Relaxed structures from a DFT study of these cases:
- an O vacancy with added 2 F near the interface of amorphous Al2O3 on amorphous InGaZn4O7
- an O vacancy near the interface of amorphous Al2O3 on amorphous InGaZn4O7

They can include metastable forms and reference structures, such as a clean host or a free molecule. Learned potentials proposed many of the starting structures, and made any amorphous part.

A periodic cell (Al52F2Ga11In11O154Zn44), relaxed in r2SCAN:
274
Lattice="11 0 0 0 11 0 0 0 25.5228" pbc="T T T"
O 2.189 0.345 0.009
Al 3.643 1.367 0.084
Zn 3.294 4.36 0.11
O 8.592 7.745 0.186
Zn 0.545 1.315 0.265
Al 10.703 4.556 0.332
Zn 10.546 7.895 0.446
Zn 5.093 8.624 0.406
Ga 6.63 0.487 0.522
Zn 2.24 7.034 0.458
In 7.621 5.801 0.648
O 7.014 9.716 0.606
O 3.212 8.86 0.808
Zn 8.57 2.329 1.445
O 6.023 7.166 1.402
O 3.033 5.609 1.456
O 4.002 1.946 1.723
O 10.365 1.543 1.839
O 7.615 4.011 1.927
O 10.876 4.446 2.1
O 0.896 7.594 2.086
In 7.772 8.389 2.135
O 6.849 1.307 2.16
Zn 4.537 6.468 2.434
Zn 1.333 5.672 2.597
O 8.686 6.507 2.56
In 5.76 3.068 2.704
Zn 2.393 8.931 2.682
Zn 10.728 10.89 2.829
O 9.556 9.325 2.985
O 1.684 10.71 3.023
Ga 3.069 0.995 3.082
Zn 0.292 2.788 3.165
O 4.929 4.863 3.435
Zn 10.512 7.641 3.549
O 3.803 7.865 3.625
In 8.767 4.752 3.734
O 6.969 9.433 3.698
O 4.432 10.905 3.71
Zn 6.366 0.344 3.784
O 2.107 2.46 3.759
F 7.516 2.889 4.249
O 1.927 5.49 4.456
Zn 5.212 8.938 4.519
O 4.96 2.427 4.631
Ga 8.686 9.981 4.64
O 10.198 3.42 4.711
O 10.268 0.183 4.797
In 3.321 3.852 4.804
O 0.956 8.412 4.824
Zn 5.67 5.851 4.989
O 9.955 6.356 5.048
Zn 2.608 7.302 5.096
O 7.619 0.348 5.35
Zn 1.03 10.367 5.267
O 7.532 5.191 5.418
Zn 4.376 0.706 5.615
O 6.312 7.501 5.67
In 0.335 4.871 5.759
Zn 9.384 1.626 5.851
O 8.946 8.675 5.898
Ga 8.103 6.942 6.005
O 2.511 0.359 6.102
In 6.443 3.273 6.191
O 4.618 4.72 6.177
O 4.946 9.848 6.231
O 1.833 3.624 6.645
In 10.807 7.981 6.602
O 3.283 7.743 6.837
Zn 6.622 10.78 6.93
Zn 1.523 1.677 7.001
O 5.521 1.474 7.149
O 8.216 2.494 7.122
Zn 5.363 8.218 7.332
Zn 2.964 9.69 7.289
O 0.593 6.2 7.445
O 0.845 9.595 7.357
O 10.72 1.514 7.566
O 8.735 6.91 7.804
Zn 4.699 5.12 8.062
O 6.267 4.04 8.245
Zn 2.386 6.824 8.235
O 6.723 9.566 8.423
Zn 9.687 2.883 8.506
Ga 1.982 3.858 8.517
Zn 4.248 1.196 8.581
O 5.592 6.77 8.589
Zn 0.08 10.868 8.596
Zn 6.966 2.296 8.745
O 2.58 2.141 8.874
Zn 7.309 5.635 8.871
Zn 10.244 5.749 8.947
O 3.866 10.314 8.927
O 3.106 5.141 9.162
In 8.339 8.521 9.216
O 8.807 4.48 9.343
O 0.401 4.024 9.399
O 9.548 10.155 9.649
O 2.357 7.742 9.865
O 5.689 1.372 9.972
O 8.545 2.041 10.043
Zn 5.687 10.239 10.085
O 1.172 10.984 10.23
O 10.432 7.159 10.267
Zn 5.527 7.288 10.436
O 7.526 7.07 10.469
In 2.846 9.622 10.674
Ga 8.579 0.375 10.787
In 2.148 1.71 10.962
Ga 8.42 3.678 11.08
Ga 1.077 7.274 11.063
Zn 3.46 5.115 11.234
O 4.761 8.858 11.268
O 7.238 10.28 11.28
Ga 5.415 2.485 11.39
O 6.604 3.913 11.35
Zn 0.404 4.406 11.354
Zn 10.801 9.999 11.384
O 3.71 3.192 11.531
O 3.46 0.32 11.825
O 9.603 4.93 11.836
Zn 8.99 6.942 11.755
O 1.692 5.775 12.048
O 4.928 6.139 11.968
O 1.194 8.829 12.042
O 0.728 2.672 12.15
O 9.781 0.428 12.164
O 9.403 8.649 12.653
Zn 6.475 5.311 12.765
O 8.451 2.634 12.866
Zn 4.725 7.847 12.99
Zn 7.743 9.575 13.006
O 5.635 1.617 13.124
Ga 10.184 1.986 13.114
Al 4.112 0.535 13.417
O 8.004 6.226 13.614
Zn 0.016 8.595 13.681
Zn 9.665 5.269 13.783
O 2.995 7.532 13.868
Zn 4.307 3.269 14.031
Al 1.988 6.072 14.002
Ga 7.112 2.422 14.098
Zn 1.574 2.685 14.126
O 6.338 8.311 14.105
O 2.721 4.432 14.211
O 0.203 6.672 14.21
O 3.198 1.666 14.309
O 6.184 4.07 14.324
O 4.224 9.98 14.329
O 0.205 1.238 14.396
O 10.523 3.717 14.381
O 7.21 10.624 14.59
O 1.237 9.62 14.841
Al 2.856 8.916 14.933
Al 7.574 7.307 14.967
Al 5.786 9.75 15.242
Al 0.364 10.998 15.546
O 7.792 1.881 15.751
O 9.046 7.817 15.844
Al 8.125 0.174 15.961
Al 5.889 4.769 16.043
O 4.349 5.705 15.99
O 1.806 6.009 15.964
Al 0.167 6.71 16.035
O 9.712 10.416 15.951
O 4.586 3.255 16.143
Al 10.75 3.767 16.099
Al 2.955 4.448 16.116
O 1.488 3.256 16.242
O 6.841 6.36 16.24
O 5.325 0.153 16.54
O 10.091 5.41 16.576
O 3.19 8.408 16.581
O 6.351 8.888 16.696
O 7.382 4.141 16.979
Al 9.73 8.961 16.967
O 0.891 0.532 17.058
Al 4.828 1.78 17.076
O 0.327 8.182 17.065
O 9.844 2.851 17.231
Al 3.516 6.5 17.392
Al 1.611 1.995 17.507
Al 7.952 2.519 17.511
Al 8.524 5.374 17.517
O 7.731 0.002 17.713
Al 6.424 7.453 17.797
Al 1.919 8.643 17.812
O 3.277 1.521 17.913
O 3.058 4.739 17.9
Al 6.071 10.235 17.965
O 6.156 2.312 18.189
O 5.026 6.55 18.431
O 7.782 6.598 18.578
O 2.425 7.198 18.621
O 9.469 9.413 18.671
O 2.201 10.024 18.827
O 1.088 2.938 18.908
O 8.775 1.89 19.088
Al 10.186 3.063 19.083
O 9.166 4.567 19.078
O 5.993 8.814 19.084
Al 8.928 0.127 19.228
Al 3.314 0.331 19.226
O 5.071 0.109 19.314
Al 2.499 4.183 19.441
Al 5.731 3.088 19.696
O 3.926 3.106 20.045
O 6.452 4.678 20.052
O 1.141 5.287 20.062
Al 8.188 5.609 20.145
Al 5.197 5.927 20.076
Al 9.995 8.482 20.064
O 0.722 8.394 20.153
O 10.667 0.231 20.256
Al 2.031 6.959 20.329
Al 1.177 10.127 20.41
O 9.347 6.966 20.481
O 3.567 5.588 20.62
Al 5.047 8.636 20.576
O 7.747 10.805 20.557
Al 6.088 0.337 20.838
O 2.443 0.414 20.776
O 10.527 3.009 20.931
O 3.314 8.34 20.985
O 5.867 2.054 21.125
O 5.861 7.147 21.203
Al 0.588 4.328 21.397
O 9.497 9.16 21.649
Al 10.742 1.405 21.655
O 5.306 9.98 21.669
Al 4.188 2.621 21.789
O 2.216 3.713 22.011
O 8.367 5.524 22.035
O 1.841 6.639 22.141
Al 9.03 7.275 22.206
Al 8.398 10.471 22.226
O 0.949 10.052 22.354
O 9.251 1.096 22.535
Al 3.29 5.333 22.482
Al 2.352 0.298 22.57
O 4.717 4.086 22.706
O 3.948 1.148 22.76
Al 2.975 8.065 22.76
O 1.07 1.597 22.919
O 10.823 4.779 22.942
O 6.842 0.31 23.016
Al 5.965 7.205 23.11
O 7.638 7.875 23.064
O 4.208 6.816 23.161
O 7.612 3.339 23.317
Al 9.019 4.535 23.301
O 10.449 7.476 23.284
Al 10.619 9.297 23.38
Al 5.072 10.568 23.393
O 3.256 9.847 23.497
Al 7.923 1.624 23.571
Al 1.647 3.218 23.737
Al 0.846 6.35 23.669
Al 6.096 4.188 23.781
O 8.961 9.928 23.899
O 2.264 5.056 24.048
O 5.755 8.858 24.11
O 6.476 5.817 24.246
O 1.959 7.853 24.253
Al 7.704 8.877 24.579
O 3.065 2.743 24.74
Al 2.136 9.585 25.029
O 5.039 0.403 25.097
O 0.439 3.134 25.105
O 9.108 4.704 25.079
O 0.311 9.542 25.087
O 7.992 1.48 25.3
F 5.586 3.578 25.343
O 0.37 6.128 25.43

A periodic cell (Al52F2Ga11In11O154Zn44), relaxed in r2SCAN:
274
Lattice="11 0 0 0 11 0 0 0 25.5228" pbc="T T T"
O 2.182 0.365 0.042
Al 3.639 1.376 0.06
O 8.562 7.797 0.188
Zn 2.93 4.256 0.291
Al 10.617 4.604 0.314
Zn 0.689 1.553 0.395
Zn 2.234 7.043 0.392
Zn 10.518 7.932 0.445
Zn 5.066 8.656 0.381
Ga 6.63 0.522 0.516
O 6.975 9.745 0.58
In 7.585 5.881 0.663
O 3.187 8.88 0.791
Zn 8.614 2.301 1.429
O 5.979 7.217 1.424
O 2.945 5.681 1.486
F 1.76 3.025 1.607
O 4.093 1.86 1.721
O 10.384 1.599 1.893
O 7.664 3.998 2.008
O 10.678 4.57 2.122
O 0.851 7.64 2.099
In 7.735 8.489 2.131
O 6.921 1.329 2.151
Zn 4.473 6.508 2.412
In 5.743 3.117 2.468
Zn 1.255 5.72 2.586
O 8.593 6.61 2.565
Zn 2.373 8.927 2.639
Zn 10.719 10.934 2.808
O 9.546 9.381 2.968
O 1.693 10.716 3.046
Ga 3.091 0.992 3.082
Zn 0.428 2.831 3.162
O 4.835 4.834 3.342
In 8.948 4.821 3.592
Zn 10.497 7.726 3.563
O 3.793 7.908 3.629
O 6.967 9.579 3.694
O 4.426 10.979 3.838
Zn 6.356 0.564 3.891
O 2.225 2.321 4.074
O 1.908 5.475 4.441
O 5.593 2.45 4.467
Zn 5.269 8.937 4.462
Ga 8.688 10.018 4.632
O 10.24 3.384 4.686
O 10.323 0.16 4.814
In 3.366 3.877 4.768
Zn 5.759 5.725 4.838
O 0.943 8.403 4.867
O 9.947 6.329 5.01
Zn 2.606 7.306 5.086
Zn 1.094 10.358 5.167
O 7.585 4.99 5.252
O 7.72 0.428 5.398
O 6.371 7.363 5.565
Zn 4.332 0.523 5.722
In 0.346 4.841 5.769
O 8.94 8.644 5.828
Zn 9.476 1.573 5.929
Ga 8.152 6.856 5.905
O 4.675 4.661 6.116
O 2.485 0.209 6.225
In 6.506 3.235 6.215
O 5.105 9.751 6.218
In 10.775 7.981 6.624
O 1.851 3.621 6.673
O 3.284 7.716 6.838
Zn 6.681 10.788 6.939
Zn 1.57 1.674 6.967
O 5.443 1.448 7.072
O 8.258 2.478 7.162
Zn 5.386 8.148 7.257
O 0.583 6.18 7.429
Zn 2.842 9.586 7.438
O 0.81 9.478 7.533
O 10.768 1.506 7.587
O 8.747 6.872 7.733
Zn 4.705 5.111 8.004
O 6.279 4.036 8.225
Zn 2.365 6.795 8.234
O 6.79 9.594 8.446
Ga 1.999 3.834 8.537
O 5.611 6.755 8.547
Zn 4.262 1.177 8.587
Zn 9.748 2.876 8.553
Zn 0.087 10.87 8.638
Zn 7.025 2.339 8.799
O 2.596 2.124 8.891
Zn 7.324 5.634 8.854
Zn 10.255 5.732 8.942
O 3.887 10.291 8.937
O 3.134 5.129 9.139
In 8.397 8.501 9.169
O 8.812 4.477 9.348
O 0.415 4.018 9.415
O 9.545 10.16 9.689
O 5.716 1.395 9.943
O 2.38 7.729 9.862
O 8.593 2.048 10.074
Zn 5.72 10.221 10.077
O 10.43 7.17 10.233
O 1.193 10.985 10.262
O 7.542 7.078 10.429
Zn 5.539 7.286 10.402
In 2.865 9.613 10.697
Ga 8.578 0.378 10.823
In 2.168 1.71 10.982
Ga 1.075 7.278 11.043
Ga 8.439 3.69 11.102
Zn 3.47 5.123 11.223
O 6.616 3.913 11.338
O 4.781 8.844 11.258
O 7.197 10.358 11.347
Ga 5.426 2.482 11.385
Zn 0.418 4.408 11.376
Zn 10.809 10.01 11.403
O 3.724 3.2 11.527
Zn 8.986 6.952 11.743
O 3.505 0.323 11.814
O 9.617 4.955 11.836
O 4.945 6.143 11.943
O 1.7 5.784 12.036
O 1.197 8.821 12.038
O 9.786 0.43 12.195
O 0.736 2.672 12.155
O 9.402 8.652 12.644
Zn 6.477 5.311 12.76
O 8.462 2.655 12.872
Zn 4.738 7.841 12.983
Zn 7.744 9.578 13.021
O 5.648 1.631 13.122
Ga 10.191 1.997 13.128
Al 4.135 0.539 13.415
O 8.002 6.234 13.607
Zn 0.013 8.597 13.683
Zn 9.667 5.287 13.789
O 3.004 7.536 13.861
Zn 4.308 3.279 14.026
Al 1.994 6.079 14.005
Ga 7.116 2.436 14.1
Zn 1.581 2.692 14.14
O 6.336 8.314 14.107
O 2.724 4.44 14.21
O 0.209 6.679 14.208
O 3.205 1.67 14.289
O 6.183 4.082 14.32
O 4.228 9.985 14.323
O 0.214 1.254 14.409
O 10.527 3.732 14.378
O 7.206 10.627 14.598
O 1.239 9.63 14.829
Al 2.858 8.923 14.926
Al 7.571 7.311 14.967
Al 5.782 9.755 15.248
Al 0.367 0.005 15.549
O 7.797 1.89 15.746
O 9.045 7.828 15.831
O 9.713 10.423 15.944
Al 8.127 0.182 15.96
Al 5.887 4.777 16.043
O 4.347 5.711 15.996
O 1.807 6.012 15.964
Al 0.17 6.715 16.035
O 4.58 3.259 16.136
Al 10.75 3.78 16.099
Al 2.956 4.45 16.125
O 1.487 3.265 16.243
O 6.843 6.366 16.243
O 5.316 0.159 16.538
O 10.084 5.422 16.57
O 3.187 8.416 16.573
O 6.347 8.894 16.7
O 7.378 4.149 16.969
Al 9.727 8.968 16.959
O 0.889 0.543 17.06
Al 4.821 1.786 17.073
O 0.326 8.192 17.054
O 9.842 2.862 17.225
Al 3.512 6.502 17.399
Al 1.603 2.008 17.516
Al 7.95 2.531 17.508
Al 8.51 5.39 17.511
O 7.728 0.01 17.706
Al 6.413 7.466 17.805
Al 1.918 8.653 17.805
O 3.272 1.534 17.913
O 3.056 4.74 17.912
Al 6.067 10.247 17.967
O 6.15 2.324 18.178
O 5.018 6.559 18.436
O 7.778 6.619 18.578
O 2.423 7.211 18.618
O 9.46 9.415 18.661
O 2.196 10.034 18.816
O 1.077 2.95 18.911
O 8.769 1.9 19.077
Al 10.175 3.078 19.078
O 9.143 4.575 19.067
O 5.978 8.825 19.085
Al 8.927 0.136 19.22
Al 3.31 0.338 19.22
O 5.068 0.129 19.308
Al 2.487 4.201 19.465
Al 5.721 3.101 19.682
O 6.431 4.691 20.036
O 1.113 5.321 20.032
O 3.92 3.112 20.063
Al 8.167 5.618 20.142
Al 5.172 5.933 20.084
O 0.709 8.409 20.137
Al 9.981 8.475 20.052
O 10.656 0.252 20.241
Al 2.01 6.973 20.324
Al 1.16 10.14 20.399
O 9.362 6.948 20.484
O 7.736 10.817 20.535
O 3.543 5.59 20.627
Al 5.028 8.645 20.575
Al 6.085 0.348 20.838
O 2.435 0.414 20.764
O 10.502 3.044 20.922
O 3.294 8.351 20.98
O 5.883 2.071 21.113
O 5.835 7.157 21.206
Al 0.529 4.398 21.38
Al 10.731 1.438 21.637
O 9.458 9.162 21.621
O 5.288 9.993 21.658
Al 4.232 2.622 21.793
O 2.146 3.78 21.997
O 8.283 5.555 22.022
O 1.809 6.653 22.136
Al 9.002 7.296 22.197
Al 8.392 10.496 22.201
O 0.926 10.063 22.342
O 9.235 1.12 22.506
Al 3.247 5.337 22.508
Al 2.338 0.312 22.552
O 3.945 1.155 22.743
O 4.686 4.083 22.741
Al 2.946 8.079 22.752
O 1.072 1.615 22.875
O 10.735 4.872 22.897
O 6.83 0.332 22.986
Al 5.933 7.204 23.115
O 7.611 7.866 23.077
O 4.173 6.826 23.161
O 7.57 3.361 23.322
Al 8.953 4.579 23.291
O 10.414 7.512 23.282
Al 10.603 9.321 23.386
Al 5.057 10.583 23.378
O 3.231 9.873 23.493
Al 7.914 1.647 23.55
Al 1.607 3.231 23.694
Al 0.792 6.367 23.655
Al 6.049 4.185 23.845
O 8.937 9.949 23.873
O 2.196 5.068 24.069
O 5.727 8.875 24.091
O 1.926 7.881 24.233
O 6.412 5.825 24.289
Al 7.681 8.904 24.559
O 3.026 2.744 24.713
O 0.294 3.207 24.973
Al 2.099 9.622 25.024
O 5.045 0.43 25.07
O 9.024 4.779 25.073
O 0.286 9.547 25.086
O 7.995 1.498 25.277
F 5.656 3.511 25.424
O 0.325 6.161 25.433

A periodic cell (Al52F2Ga11In11O154Zn44), relaxed in r2SCAN:
274
Lattice="11 0 0 0 11 0 0 0 25.5228" pbc="T T T"
Zn 0.666 1.328 0.159
O 8.617 7.689 0.219
Al 10.615 4.609 0.373
Zn 5.111 8.705 0.434
Ga 6.654 0.453 0.481
Zn 10.607 7.868 0.534
O 7.065 9.686 0.579
In 7.483 5.767 0.666
O 3.229 8.791 0.735
Zn 3.391 3.858 0.852
F 5.489 4.44 0.865
Zn 8.698 2.179 1.43
O 5.979 7.222 1.418
O 4.038 2.008 1.461
O 2.957 5.576 1.495
O 10.518 1.513 1.812
O 6.89 1.276 2.112
O 7.849 3.813 2.124
In 7.766 8.403 2.134
O 10.818 4.506 2.166
O 0.78 7.66 2.197
Zn 4.497 6.464 2.397
In 5.85 3.129 2.527
Zn 1.295 5.81 2.54
Zn 2.385 8.875 2.519
O 8.454 6.471 2.566
O 1.767 10.732 2.686
Ga 3.121 1.004 2.809
Zn 10.829 10.848 2.803
O 9.545 9.364 2.991
Zn 0.358 2.786 3.131
O 4.853 4.851 3.446
O 2.254 2.5 3.619
In 8.96 4.785 3.649
O 3.788 7.897 3.601
O 4.415 0.036 3.688
Zn 10.538 7.769 3.685
O 6.961 9.519 3.688
Zn 6.368 0.491 3.819
O 1.913 5.507 4.444
Zn 5.239 8.931 4.428
O 5.541 2.41 4.489
Ga 8.688 10.009 4.615
O 10.248 3.348 4.724
In 3.352 3.895 4.733
O 10.341 0.175 4.787
Zn 5.739 5.751 4.919
O 9.938 6.316 5.021
O 0.944 8.422 4.963
Zn 2.61 7.333 5.07
O 7.578 4.993 5.318
O 7.712 0.421 5.356
Zn 0.972 10.339 5.444
Zn 4.349 0.645 5.565
O 6.386 7.387 5.616
In 0.369 4.854 5.753
O 8.969 8.646 5.822
Zn 9.475 1.598 5.9
Ga 8.165 6.859 5.923
O 2.514 0.313 6.143
In 6.484 3.242 6.231
O 4.65 4.619 6.156
O 5.013 9.8 6.162
O 1.861 3.605 6.637
In 10.764 7.972 6.72
O 3.32 7.732 6.825
Zn 6.632 10.808 6.887
Zn 1.579 1.669 7.046
O 5.43 1.453 7.055
O 8.24 2.453 7.161
Zn 5.424 8.177 7.249
Zn 3.007 9.652 7.309
O 0.612 6.169 7.445
O 0.839 9.576 7.45
O 10.757 1.509 7.584
O 8.8 6.915 7.75
Zn 4.711 5.11 8.024
Zn 2.41 6.822 8.219
O 6.279 4.029 8.257
O 6.744 9.578 8.384
Zn 9.734 2.878 8.542
Ga 2 3.863 8.512
Zn 4.266 1.207 8.571
O 5.621 6.758 8.551
Zn 0.087 10.883 8.653
Zn 7.028 2.327 8.799
O 2.595 2.147 8.887
Zn 7.317 5.628 8.883
O 3.886 10.322 8.927
Zn 10.262 5.729 8.956
O 3.13 5.144 9.145
In 8.346 8.526 9.188
O 8.815 4.477 9.347
O 0.418 4.015 9.405
O 9.544 10.158 9.67
O 2.361 7.749 9.846
O 5.718 1.391 9.945
O 8.592 2.048 10.079
Zn 5.696 10.23 10.058
O 10.437 7.166 10.244
O 1.181 -0.001 10.271
O 7.536 7.073 10.436
Zn 5.526 7.284 10.405
In 2.853 9.625 10.673
Ga 8.577 0.372 10.813
In 2.168 1.722 10.983
Ga 1.081 7.278 11.045
Ga 8.437 3.688 11.108
Zn 3.469 5.123 11.23
O 4.767 8.848 11.247
O 6.616 3.92 11.343
O 7.22 10.291 11.286
Ga 5.428 2.487 11.384
Zn 0.418 4.412 11.369
Zn 10.802 10.009 11.417
O 3.725 3.203 11.517
Zn 8.989 6.949 11.743
O 3.505 0.326 11.799
O 9.617 4.952 11.84
O 1.702 5.787 12.04
O 4.94 6.147 11.95
O 1.198 8.824 12.033
O 0.725 2.675 12.148
O 9.769 0.428 12.197
O 9.397 8.653 12.638
Zn 6.473 5.315 12.77
O 8.453 2.656 12.881
Zn 4.726 7.852 12.983
Zn 7.729 9.573 13.015
O 5.652 1.62 13.112
Ga 10.183 2 13.126
Al 4.132 0.539 13.403
O 8.002 6.236 13.612
Zn 0.005 8.583 13.677
Zn 9.668 5.289 13.797
O 3.003 7.543 13.875
Zn 4.305 3.276 14.037
Al 1.995 6.085 14.016
Ga 7.107 2.43 14.11
Zn 1.571 2.697 14.139
O 6.33 8.313 14.106
O 2.719 4.441 14.213
O 0.209 6.676 14.223
O 3.198 1.677 14.264
O 6.17 4.077 14.322
O 4.222 9.991 14.321
O 0.209 1.254 14.401
O 10.528 3.731 14.381
O 7.198 10.621 14.597
O 1.224 9.627 14.803
Al 2.846 8.937 14.933
Al 7.566 7.313 14.973
Al 5.77 9.757 15.257
Al 0.357 10.994 15.528
O 7.766 1.883 15.762
O 9.034 7.838 15.84
O 9.702 10.434 15.941
Al 8.109 0.178 15.969
O 4.346 5.71 15.994
O 1.817 6.024 15.973
Al 10.746 3.769 16.104
Al 2.956 4.442 16.124
Al 5.879 4.769 16.051
Al 0.178 6.721 16.057
O 1.487 3.247 16.242
O 4.574 3.246 16.15
O 6.852 6.352 16.247
O 5.318 0.157 16.55
O 10.084 5.419 16.572
O 3.168 8.464 16.59
O 6.32 8.88 16.702
O 0.929 0.49 17.034
O 7.359 4.129 16.97
Al 9.726 8.981 16.959
Al 4.819 1.777 17.104
O 0.328 8.215 17.059
O 9.833 2.837 17.214
Al 3.483 6.514 17.384
Al 1.612 1.968 17.505
Al 7.93 2.522 17.534
Al 8.493 5.376 17.5
O 7.718 10.992 17.714
Al 6.407 7.454 17.811
Al 1.912 8.716 17.843
O 3.273 1.513 17.943
O 3.042 4.747 17.896
Al 6.058 10.235 17.984
O 6.133 2.312 18.233
O 4.995 6.564 18.434
O 7.75 6.578 18.588
O 2.378 7.219 18.592
O 9.472 9.424 18.663
O 1.068 2.92 18.89
O 2.201 10.078 18.906
O 9.134 4.542 19.042
O 8.776 1.877 19.079
Al 10.176 3.055 19.071
O 6.015 8.806 19.096
Al 8.918 0.12 19.238
O 5.068 0.098 19.343
Al 3.317 0.378 19.323
Al 2.463 4.185 19.425
Al 5.655 3.049 19.755
O 3.837 3.069 20.047
O 1.103 5.274 20.039
Al 10.004 8.471 20.04
O 6.41 4.634 20.053
Al 8.188 5.584 20.134
Al 5.169 5.896 20.067
O 0.73 8.43 20.172
O 10.683 0.242 20.293
Al 2.011 6.957 20.3
O 9.395 6.926 20.433
Al 1.191 10.156 20.498
O 3.524 5.578 20.584
Al 5.055 8.599 20.569
O 7.73 10.828 20.556
Al 6.074 0.32 20.886
O 2.499 0.427 20.929
O 10.494 3.023 20.911
O 3.323 8.309 20.934
O 5.71 2.007 21.197
O 5.849 7.101 21.204
Al 0.554 4.332 21.39
O 9.423 9.119 21.591
Al 10.71 1.439 21.676
O 5.309 9.935 21.675
Al 3.993 2.635 21.824
O 2.183 3.725 22.036
O 8.379 5.51 21.99
O 1.8 6.655 22.088
Al 9.029 7.275 22.151
Al 8.406 10.449 22.214
O 0.919 10.064 22.439
O 9.227 1.062 22.526
Al 3.25 5.343 22.467
O 4.653 4.113 22.619
Al 2.96 8.06 22.698
Al 2.263 0.33 22.783
O 6.839 0.249 23.011
O 3.806 1.292 23.044
O 0.978 1.681 22.955
O 10.798 4.762 22.954
Al 5.969 7.085 23.117
O 7.652 7.748 23.098
O 7.66 3.305 23.233
O 4.176 6.806 23.163
Al 8.973 4.551 23.314
O 10.424 7.486 23.252
O 3.328 9.756 23.429
Al 5.16 10.313 23.434
Al 10.627 9.279 23.47
Al 7.906 1.598 23.562
Al 0.774 6.366 23.629
Al 6.053 4.021 23.66
Al 1.548 3.385 23.812
O 8.96 9.871 23.882
O 2.195 5.168 24.015
O 5.806 8.721 24.122
O 6.423 5.642 24.199
O 1.926 7.85 24.191
F 5.579 2.647 24.644
Al 7.751 8.779 24.588
O 2.913 2.914 24.84
Al 3.801 1.431 24.994
Al 2.162 9.51 24.996
O 5.055 0.152 25.1
O 2.244 0.36 25.073
O 9.019 4.732 25.105
O 0.333 3.185 25.157
O 0.33 9.517 25.153
O 8.054 1.42 25.279
O 0.345 6.133 25.433
Zn 2.604 6.568 25.452
